Relaxed surfaces of Bi3FeO6 (Cmc21)

Miller indices refer to the conventional cell with roughly a = 9.4 Å, b = 11.7 Å, c = 5.7 Å. A slab's termination, or an adsorbate's site, needn't be the most stable one. Unless it was free, the lattice is the bulk crystal's, which may come from another functional.

A (110) slab (6 Bi, 2 Fe and 12 O atoms), relaxed in r2SCAN with the first 10 atoms held:
20
Lattice="5.5023 0 0 0 7.5479 0 0 0 20.9971" pbc="T T F"
O 4.034 0.613 9.119
Bi 5.471 2.888 9.091
O 1.283 1.221 9.61
Bi 5.417 6.605 9.737
O 1.554 4.333 9.877
O 4.305 3.215 11.12
Bi 2.666 0.942 11.26
O 4.034 6.327 11.387
Bi 2.719 4.66 11.906
O 1.283 6.935 11.878
O 1.824 3.077 7.578
Bi 2.495 0.832 7.678
O 1.673 6.419 7.887
Fe 2.467 4.731 8.239
O 4.259 4.995 8.644
O 1.508 2.553 12.353
Fe 5.218 2.816 12.758
O 4.424 1.129 13.11
Bi 5.246 6.715 13.319
O 4.575 4.471 13.419

A (110) slab with H added as an adsorbate (6 Bi, 2 Fe, 1 H and 12 O atoms, net moment 1 μB), relaxed in r2SCAN with the first 10 atoms held:
21
Lattice="5.5023 0 0 0 7.5479 0 0 0 20.9971" pbc="T T F"
O 1.824 3.077 6.328
Bi 2.495 0.832 6.428
O 1.673 6.419 6.637
Fe 2.467 4.731 6.989
O 4.259 4.995 7.394
Bi 5.471 2.888 7.841
O 4.034 0.613 7.869
O 1.283 1.221 8.36
Bi 5.417 6.605 8.487
O 1.554 4.333 8.627
O 4.253 3.086 9.855
Bi 2.754 0.922 10.285
O 4.253 6.218 10.423
Bi 2.72 4.421 10.586
O 1.411 6.959 11.118
O 1.729 2.526 11.321
Fe 5.364 2.496 11.498
O 4.332 1.004 12.047
Bi 5.217 6.648 12.249
O 4.429 4.139 12.355
H 4.132 3.863 13.229

A (110) slab (6 Bi, 2 Fe and 12 O atoms), relaxed in r2SCAN with the first 10 atoms held:
20
Lattice="5.5023 0 0 0 7.5479 0 0 0 20.9971" pbc="T T F"
O 1.824 3.077 6.328
Bi 2.495 0.832 6.428
O 1.673 6.419 6.637
Fe 2.467 4.731 6.989
O 4.259 4.995 7.394
Bi 5.471 2.888 7.841
O 4.034 0.613 7.869
O 1.283 1.221 8.36
Bi 5.417 6.605 8.487
O 1.554 4.333 8.627
O 4.265 3.01 9.843
Bi 2.69 0.9 10.319
O 4.144 6.339 10.37
Bi 2.745 4.459 10.631
O 1.401 6.791 11.119
O 1.553 2.54 11.282
Fe 5.215 2.728 11.539
O 4.366 1.102 11.936
O 4.568 4.323 12.207
Bi 5.163 6.589 12.247

A (110) slab (6 Bi, 2 Fe and 12 O atoms), relaxed in HSE06+D4 with the first 10 atoms held:
20
Lattice="5.5023 0 0 0 7.5479 0 0 0 20.9971" pbc="T T F"
O 1.824 3.077 6.328
Bi 2.495 0.832 6.428
O 1.673 6.419 6.637
Fe 2.467 4.731 6.989
O 4.259 4.995 7.394
Bi 5.471 2.888 7.841
O 4.034 0.613 7.869
O 1.283 1.221 8.36
Bi 5.417 6.605 8.487
O 1.554 4.333 8.627
O 4.26 3.019 9.809
Bi 2.684 0.903 10.283
O 4.139 6.344 10.33
Bi 2.754 4.452 10.59
O 1.389 6.808 11.064
O 1.557 2.551 11.224
Fe 5.222 2.732 11.491
O 4.379 1.104 11.882
O 4.588 4.331 12.151
Bi 5.163 6.594 12.182

A (110) slab with H added as an adsorbate (6 Bi, 2 Fe, 1 H and 12 O atoms, net moment 1 μB), relaxed in HSE06+D4 with the first 10 atoms held:
21
Lattice="5.5023 0 0 0 7.5479 0 0 0 20.9971" pbc="T T F"
O 1.824 3.077 6.328
Bi 2.495 0.832 6.428
O 1.673 6.419 6.637
Fe 2.467 4.731 6.989
O 4.259 4.995 7.394
Bi 5.471 2.888 7.841
O 4.034 0.613 7.869
O 1.283 1.221 8.36
Bi 5.417 6.605 8.487
O 1.554 4.333 8.627
O 4.261 3.088 9.819
Bi 2.74 0.922 10.251
O 4.266 6.205 10.388
Bi 2.743 4.398 10.542
O 1.391 6.98 11.051
O 1.73 2.534 11.244
Fe 5.352 2.523 11.507
O 4.318 0.985 12.001
Bi 5.22 6.664 12.191
O 4.416 4.148 12.373
H 4.114 3.906 13.251

A (110) slab (6 Bi, 2 Fe and 12 O atoms), relaxed in r2SCAN with the first 10 atoms held:
20
Lattice="5.5023 0 0 0 7.5479 0 0 0 20.9971" pbc="T T F"
O 1.824 3.077 6.328
Bi 2.495 0.832 6.428
O 1.673 6.419 6.637
Fe 2.467 4.731 6.989
O 4.259 4.995 7.394
Bi 5.471 2.888 7.841
O 4.034 0.613 7.869
O 1.283 1.221 8.36
Bi 5.417 6.605 8.487
O 1.554 4.333 8.627
O 4.409 2.953 9.8
Bi 2.903 0.96 10.192
O 4.192 6.363 10.4
Bi 2.301 4.568 10.685
O 1.479 6.862 10.986
O 1.67 2.452 11.111
Fe 5.352 2.751 11.421
O 0.37 4.515 11.874
O 4.456 1.23 11.967
Bi 5.28 6.657 12.174
